Relaxed point defects in BaAg2SnS4 (P3121)

Each is one defect in a periodic cell, named by the atoms that it adds and removes. Nearby atoms may have rearranged, and its site needn't be the most stable one. Unless it was free, the lattice is the bulk crystal's, which may come from another functional.

Ba in place of one Sn atom (Ag18Ba10S36Sn8, charge -2), relaxed in r2SCAN:
72
Lattice="9.9336 5.7352 0 0 11.4704 0 0 0 16.5055" pbc="T T T"
Ba 1.863 3.191 0.007
Ba 5.044 9.04 -0.001
S 1.827 8.54 0.788
S 5.227 14.378 0.786
S 8.436 8.553 0.855
Ag 5.338 5.143 1.667
Ag 1.977 10.793 1.717
Ag 8.499 10.787 1.736
S 1.33 5.168 2.716
S 7.979 5.166 2.727
S 4.811 7.18 2.828
Sn 2.405 7.323 2.754
Sn 9.006 7.335 2.82
S 4.704 10.927 2.828
S 8.111 12.882 2.841
Sn 5.708 13.117 2.752
S 1.469 1.39 2.891
Ag 9.612 15.188 3.738
Ag 2.882 3.702 3.821
Ag 6.275 9.476 3.905
S 1.621 8.414 4.739
S 4.915 14.229 4.724
S 8.243 8.416 4.817
Ba 6.268 5.738 5.51
Ba 2.967 11.47 5.498
Ba 9.573 11.476 5.514
S 8.24 14.543 6.183
S 1.618 3.074 6.264
S 4.914 8.716 6.26
Ag 6.311 13.417 7.056
Ag 2.907 7.747 7.174
Ag 9.621 7.732 7.229
S 1.475 10.061 8.105
S 4.818 4.263 8.18
S 8.109 10.035 8.179
S 4.729 12.022 8.164
Sn 9.011 15.592 8.199
Sn 2.408 4.144 8.265
S 1.357 6.315 8.318
S 8.009 6.31 8.304
Sn 5.699 9.811 8.251
Ag 1.94 12.15 9.244
Ag 5.336 6.305 9.328
Ag 8.514 12.127 9.285
S 1.817 2.907 10.221
S 5.212 8.534 10.21
S 8.436 14.362 10.16
Ba 1.874 8.293 11.027
Ba 5.109 13.886 10.974
Ba 8.445 8.359 11.112
S 3.33 11.263 11.324
S 9.761 11.383 11.729
S 6.59 5.593 11.792
Ag 1.783 4.539 12.7
Ag 5.023 10.408 12.707
Ag 8.378 15.754 12.747
S 3.823 3.723 13.731
Sn 5.197 5.706 13.744
S 3.773 7.649 13.741
S 0.348 8.984 13.728
Ba 1.665 11.581 13.685
S 6.994 13.335 13.671
S 0.219 2.635 13.815
S 6.927 9.542 13.824
Sn 8.478 11.405 13.767
Ag 1.725 6.928 14.802
Ag 8.339 7.19 14.816
Ag 5.054 12.581 14.832
S 6.551 5.849 15.721
S 9.73 11.569 15.811
S 3.289 11.674 16.104
Ba 8.471 14.566 16.365

Ba in place of one Sn atom (Ag18Ba10S36Sn8, charge -1, atomic moments summing to 0.8 μB), loosely relaxed in r2SCAN:
72
Lattice="9.9336 5.7352 0 0 11.4704 0 0 0 16.5055" pbc="T T T"
Ba 1.859 3.222 0.028
Ba 5.046 8.965 0.049
S 5.22 14.299 0.74
S 1.836 8.533 0.802
S 8.461 8.526 0.835
Ag 5.334 5.061 1.673
Ag 2.051 10.8 1.68
Ag 8.536 10.762 1.722
S 1.338 5.15 2.712
S 7.989 5.13 2.688
Sn 5.725 13.068 2.731
S 4.81 7.119 2.826
Sn 2.408 7.305 2.773
Sn 9.035 7.291 2.794
S 4.708 10.881 2.812
S 8.124 12.854 2.83
S 1.503 1.381 2.857
Ag 2.91 3.691 3.811
Ag 9.588 15.154 3.761
Ag 6.281 9.417 3.886
S 1.626 8.415 4.744
S 4.944 14.203 4.693
S 8.267 8.377 4.788
Ba 6.289 5.736 5.508
Ba 2.976 11.472 5.502
Ba 9.577 11.476 5.511
S 8.257 14.565 6.209
S 1.629 3.075 6.254
S 4.932 8.75 6.275
Ag 6.294 13.477 7.07
Ag 9.619 7.749 7.214
Ag 2.929 7.757 7.177
S 1.502 10.062 8.143
Sn 2.412 4.164 8.243
S 4.818 4.313 8.182
S 8.121 10.063 8.17
S 4.727 12.056 8.188
Sn 9.032 15.622 8.221
S 1.362 6.333 8.321
S 8.02 6.337 8.326
Sn 5.714 9.851 8.261
Ag 5.315 6.38 9.313
Ag 2.008 12.136 9.28
Ag 8.551 12.144 9.293
S 1.814 2.912 10.197
S 5.196 8.604 10.239
S 8.451 14.38 10.174
Ba 1.858 8.304 11.031
Ba 8.41 8.375 11.034
Ba 5.114 13.95 10.953
S 3.324 11.334 11.427
S 9.796 11.386 11.702
S 6.537 5.571 11.793
Ag 1.82 4.432 12.572
Ag 8.263 15.628 12.729
Ag 4.963 10.482 12.886
S 7.029 13.263 13.631
Sn 5.159 5.704 13.75
S 3.773 7.671 13.713
S 0.269 8.959 13.731
Ba 1.515 11.612 13.69
S 0.112 2.743 13.818
S 3.801 3.71 13.78
Sn 8.594 11.355 13.773
S 6.922 9.577 13.885
Ag 5.051 12.537 14.744
Ag 8.211 7.324 14.813
Ag 1.742 7.043 14.87
S 6.514 5.857 15.724
S 9.775 11.583 15.842
S 3.29 11.611 16.013
Ba 8.456 14.553 16.417

Sn in place of one S atom (Ag18Ba9S35Sn10, charge -2), loosely relaxed in r2SCAN:
72
Lattice="9.9336 5.7352 0 0 11.4704 0 0 0 16.5055" pbc="T T T"
Ba 8.458 14.665 0.006
S 8.486 8.531 0.737
S 1.87 8.601 0.724
S 5.187 14.285 0.779
Ag 8.59 10.764 1.648
Ag 5.275 5.053 1.693
Ag 2.018 10.821 1.679
S 1.439 5.155 2.585
S 7.94 5.158 2.664
Sn 2.411 7.365 2.697
S 4.703 10.877 2.67
S 1.472 1.401 2.809
S 4.804 7.157 2.773
Sn 8.993 7.32 2.752
S 8.13 12.846 2.761
Sn 5.722 13.057 2.776
Ag 2.946 3.699 3.819
Ag 9.347 15.115 3.939
Ag 6.131 9.444 4.035
S 1.578 8.495 4.628
S 8.255 8.461 4.714
S 4.956 14.143 4.739
Ba 9.773 11.534 5.357
Ba 2.987 11.494 5.531
Ba 6.22 5.782 5.559
S 1.695 3.02 6.221
S 4.739 8.732 6.21
S 8.071 14.629 6.247
Ag 2.784 7.711 7.112
Ag 9.416 8.09 7.185
Ag 6.974 12.626 7.347
S 1.413 10.07 8.149
Sn 2.421 4.127 8.219
S 4.826 4.268 8.169
Sn 8.236 10.315 8.151
S 4.527 12.093 8.245
Sn 8.946 15.665 8.218
S 1.336 6.279 8.329
S 7.985 6.403 8.28
Sn 5.567 9.829 8.265
Ag 2.101 12.099 9.295
Ag 5.259 6.318 9.352
Ag 8.417 12.256 9.914
S 1.805 2.894 10.2
S 4.743 8.506 10.185
S 8.473 14.642 10.36
Ba 8.424 8.362 10.938
Ba 5.166 13.971 10.873
Ba 1.72 8.346 10.983
S 6.483 5.676 11.808
S 3.218 11.344 11.798
S 0.025 5.639 11.913
Ag 5.097 9.833 12.4
Ag 1.806 4.123 12.593
Ag 8.39 15.939 12.733
S 0.46 1.965 13.686
S 3.727 7.718 13.74
S 7.111 13.467 13.664
S 3.846 3.722 13.841
Sn 5.122 5.758 13.76
S 7.091 9.508 13.78
Sn 1.875 11.479 13.759
Sn 8.468 11.483 13.773
S 0.479 9.522 13.879
Ag 8.328 7.13 14.806
Ag 5.088 12.894 14.848
Ag 1.703 7.08 14.856
S 6.46 5.907 15.749
S 3.217 11.639 15.742
S 9.765 11.62 15.787
Ba 1.838 3.151 16.485
Ba 5.171 8.935 16.483

Sn in place of one S atom (Ag18Ba9S35Sn10, charge -1, atomic moments summing to 0.6 μB), loosely relaxed in r2SCAN:
72
Lattice="9.9336 5.7352 0 0 11.4704 0 0 0 16.5055" pbc="T T T"
Ba 8.445 14.685 0.014
S 8.501 8.541 0.725
S 1.876 8.611 0.71
S 5.189 14.278 0.765
Ag 5.27 5.052 1.654
Ag 1.997 10.827 1.671
Ag 8.608 10.768 1.661
S 1.466 5.154 2.568
S 7.931 5.159 2.686
Sn 9 7.326 2.74
Sn 2.425 7.369 2.674
S 4.685 10.883 2.667
S 1.477 1.412 2.805
S 4.817 7.151 2.755
S 8.116 12.849 2.772
Sn 5.712 13.056 2.767
Ag 2.971 3.69 3.797
Ag 9.408 15.127 3.864
Ag 6.13 9.41 3.951
S 1.587 8.485 4.619
S 8.249 8.48 4.691
S 4.957 14.131 4.752
Ba 9.82 11.527 5.284
Ba 6.215 5.749 5.533
Ba 2.994 11.473 5.506
S 1.666 3.051 6.236
S 4.741 8.671 6.21
S 8.152 14.525 6.292
Ag 2.744 7.716 7.097
Ag 9.428 8.056 7.175
Ag 6.731 12.875 7.433
Sn 8.166 10.4 8.047
S 1.436 10.104 8.143
Sn 2.422 4.162 8.23
S 4.828 4.237 8.163
Sn 8.969 15.677 8.246
S 1.305 6.294 8.333
S 7.974 6.423 8.279
Sn 5.542 9.695 8.296
S 4.583 11.983 8.277
Ag 2.018 12.143 9.314
Ag 5.248 6.257 9.387
Ag 8.464 12.101 9.971
S 1.814 2.923 10.209
S 4.802 8.465 10.26
S 8.459 14.559 10.319
Ba 5.156 13.978 10.913
Ba 8.442 8.301 11.02
Ba 1.73 8.37 10.988
S 6.516 5.668 11.813
S 3.209 11.356 11.775
S 0.021 5.711 11.956
Ag 5.076 9.931 12.5
Ag 1.8 4.19 12.627
Ag 8.405 15.911 12.719
S 0.465 1.987 13.675
S 3.736 7.719 13.724
Sn 1.876 11.495 13.747
S 7.098 13.48 13.673
S 3.855 3.723 13.808
Sn 5.131 5.76 13.753
S 7.108 9.505 13.777
Sn 8.452 11.505 13.81
S 0.494 9.529 13.87
Ag 1.704 7.078 14.83
Ag 8.348 7.124 14.81
Ag 5.081 12.879 14.841
S 6.468 5.91 15.74
S 3.199 11.657 15.734
S 9.764 11.64 15.801
Ba 1.858 3.165 16.477
Ba 5.167 8.932 16.474

Sn in place of one Ag atom (Ag17Ba9S36Sn10, charge +3), loosely relaxed in r2SCAN:
72
Lattice="9.9336 5.7352 0 0 11.4704 0 0 0 16.5055" pbc="T T T"
S 1.838 8.541 0.755
S 5.14 14.292 0.774
S 8.458 8.563 0.868
Ag 5.262 5.069 1.623
Ag 1.99 10.792 1.644
Ag 8.632 10.834 1.671
S 4.671 10.882 2.638
Sn 9.123 7.212 2.696
Sn 2.431 7.336 2.72
Sn 5.687 13.054 2.739
S 1.37 5.17 2.768
S 7.937 5.154 2.764
S 4.829 7.109 2.829
S 8.096 12.905 2.792
S 1.555 1.368 2.862
Ag 9.615 15.197 3.726
Ag 3.006 3.731 3.76
Ag 6.043 9.331 3.883
S 1.663 8.482 4.697
S 8.233 8.506 4.685
S 4.868 14.088 4.774
Ba 6.05 5.573 5.43
Ba 3.075 11.374 5.435
Ba 9.617 11.78 5.388
S 8.18 14.611 6.196
S 1.495 2.976 6.327
S 4.982 8.672 6.271
Sn 9.138 8.18 6.962
Ag 2.874 7.799 7.096
Ag 6.322 13.461 7.2
S 1.583 10.102 8.12
S 8.14 10.112 8.149
S 4.756 4.274 8.199
S 8.079 6.391 8.224
Sn 9.148 15.566 8.156
S 1.361 6.337 8.279
Sn 5.623 9.774 8.284
S 4.791 12.011 8.333
Sn 2.365 4.161 8.361
Ag 5.263 6.308 9.408
Ag 2.129 12.074 9.414
Ag 8.851 12.171 9.438
S 1.736 2.855 10.234
S 8.459 14.488 10.158
S 5.218 8.573 10.281
Ba 1.837 8.323 11.072
Ba 5.128 14 11.089
Ba 8.44 8.244 11.234
S 6.501 5.575 11.781
S 3.18 11.333 11.797
S 9.766 11.322 11.772
Ag 1.716 4.346 12.685
Ag 8.369 15.814 12.7
Ag 5.029 10.096 12.75
S 3.754 7.702 13.663
S 7.063 13.462 13.681
S 0.446 1.983 13.751
S 3.771 3.736 13.799
Sn 5.127 5.724 13.754
S 0.478 9.463 13.813
Sn 1.814 11.462 13.778
Sn 8.426 11.483 13.77
S 7.078 9.489 13.871
Ag 1.742 7.078 14.836
Ag 5.04 12.841 14.844
Ag 8.349 7.128 14.916
S 6.452 5.886 15.747
S 3.158 11.621 15.749
S 9.78 11.616 15.739
Ba 1.844 3.183 16.484
Ba 5.095 8.897 16.476
Ba 8.432 14.653 16.458

Sn in place of one Ag atom (Ag17Ba9S36Sn10, charge +1), loosely relaxed in r2SCAN:
72
Lattice="9.9336 5.7352 0 0 11.4704 0 0 0 16.5055" pbc="T T T"
S 8.475 8.544 0.821
S 1.857 8.594 0.757
S 5.187 14.265 0.765
Ag 5.233 5.028 1.692
Ag 1.974 10.835 1.669
Ag 8.641 10.809 1.651
S 1.379 5.194 2.668
Sn 2.414 7.362 2.726
S 4.69 10.87 2.663
Sn 5.74 13.03 2.738
S 7.934 5.169 2.755
S 4.811 7.114 2.835
Sn 9.051 7.288 2.764
S 8.144 12.881 2.789
S 1.508 1.404 2.872
Ag 3.08 3.783 3.649
Ag 9.548 15.206 3.819
Ag 6.112 9.351 3.896
S 1.639 8.488 4.705
S 8.25 8.49 4.74
S 4.923 14.101 4.724
Ba 6.124 5.634 5.527
Ba 3.049 11.434 5.478
Ba 9.63 11.679 5.475
S 1.728 3.525 6.116
S 4.933 8.705 6.264
S 8.192 14.583 6.263
Sn 9.609 7.704 6.93
Ag 2.833 7.896 7.155
Ag 6.257 13.468 7.174
S 8.249 9.877 8.083
Sn 5.777 9.767 8.234
S 1.43 10.117 8.163
Sn 2.402 4.289 8.277
S 4.794 4.329 8.276
S 4.785 11.967 8.321
Sn 8.955 15.602 8.302
S 1.373 6.457 8.422
S 7.808 6.257 8.457
Ag 8.726 11.981 9.328
Ag 2.034 12.144 9.3
Ag 5.251 6.379 9.487
S 1.744 2.908 10.132
S 8.425 14.266 10.211
S 5.193 8.67 10.272
Ba 1.83 8.329 11.044
Ba 5.126 14.008 11.038
Ba 8.416 8.238 11.118
S 6.49 5.567 11.826
S 9.784 11.301 11.775
S 3.147 11.36 11.77
Ag 1.725 4.272 12.623
Ag 8.356 15.73 12.645
Ag 5.013 10.128 12.728
S 0.407 1.971 13.722
S 3.759 7.704 13.672
S 7.064 13.434 13.69
S 3.759 3.722 13.803
Sn 5.117 5.713 13.776
S 0.469 9.465 13.811
S 7.064 9.486 13.847
Sn 1.796 11.47 13.753
Sn 8.444 11.461 13.759
Ag 5.034 12.822 14.832
Ag 1.739 7.116 14.85
Ag 8.315 7.098 14.887
S 3.135 11.632 15.732
S 9.79 11.618 15.734
S 6.43 5.877 15.777
Ba 1.826 3.179 16.49
Ba 5.122 8.897 16.494
Ba 8.443 14.657 16.478

Sn in place of one Ag atom (Ag17Ba9S36Sn10, charge +2, atomic moments summing to 0.7 μB), loosely relaxed in r2SCAN:
72
Lattice="9.9336 5.7352 0 0 11.4704 0 0 0 16.5055" pbc="T T T"
S 8.476 8.545 0.843
S 1.855 8.582 0.763
S 5.156 14.266 0.771
Ag 5.194 5.017 1.694
Ag 1.982 10.835 1.655
Ag 8.625 10.799 1.678
S 1.388 5.173 2.709
S 7.934 5.172 2.746
Sn 2.407 7.36 2.736
S 4.706 10.858 2.674
Sn 5.746 13.026 2.732
S 4.811 7.111 2.827
Sn 9.089 7.267 2.765
S 8.148 12.879 2.793
S 1.544 1.404 2.872
Ag 3.103 3.803 3.688
Ag 9.563 15.212 3.785
Ag 6.174 9.355 3.889
S 1.642 8.504 4.702
S 4.921 14.092 4.725
S 8.272 8.42 4.789
Ba 9.628 11.689 5.44
Ba 6.134 5.635 5.475
Ba 3.061 11.413 5.459
S 1.712 3.347 6.128
S 8.18 14.581 6.244
S 4.948 8.698 6.254
Ag 2.843 7.879 7.137
Sn 9.469 7.905 7.075
Ag 6.275 13.448 7.182
S 8.195 9.962 8.127
S 1.442 10.147 8.113
S 4.827 4.311 8.242
Sn 5.713 9.777 8.243
Sn 2.438 4.262 8.258
S 1.365 6.406 8.348
S 4.761 11.986 8.329
Sn 8.986 15.586 8.256
S 7.834 6.286 8.382
Ag 2.051 12.146 9.311
Ag 8.719 12.041 9.37
Ag 5.271 6.353 9.46
S 1.709 2.923 10.111
S 8.431 14.329 10.206
S 5.203 8.636 10.271
Ba 1.828 8.33 11.041
Ba 5.129 14.002 11.057
Ba 8.403 8.256 11.182
S 6.5 5.576 11.813
S 9.776 11.309 11.78
S 3.147 11.356 11.766
Ag 1.723 4.272 12.621
Ag 5.012 10.119 12.725
Ag 8.363 15.751 12.663
S 0.402 1.969 13.726
S 3.754 7.701 13.666
S 7.067 13.442 13.688
S 3.765 3.717 13.791
Sn 5.115 5.712 13.769
S 0.479 9.461 13.81
Sn 1.798 11.473 13.754
Sn 8.441 11.465 13.774
S 7.061 9.487 13.854
Ag 5.035 12.825 14.828
Ag 1.74 7.104 14.854
Ag 8.312 7.094 14.902
S 3.143 11.629 15.731
S 6.417 5.871 15.783
S 9.784 11.624 15.751
Ba 1.811 3.167 16.471
Ba 5.114 8.9 16.479
Ba 8.444 14.663 16.481
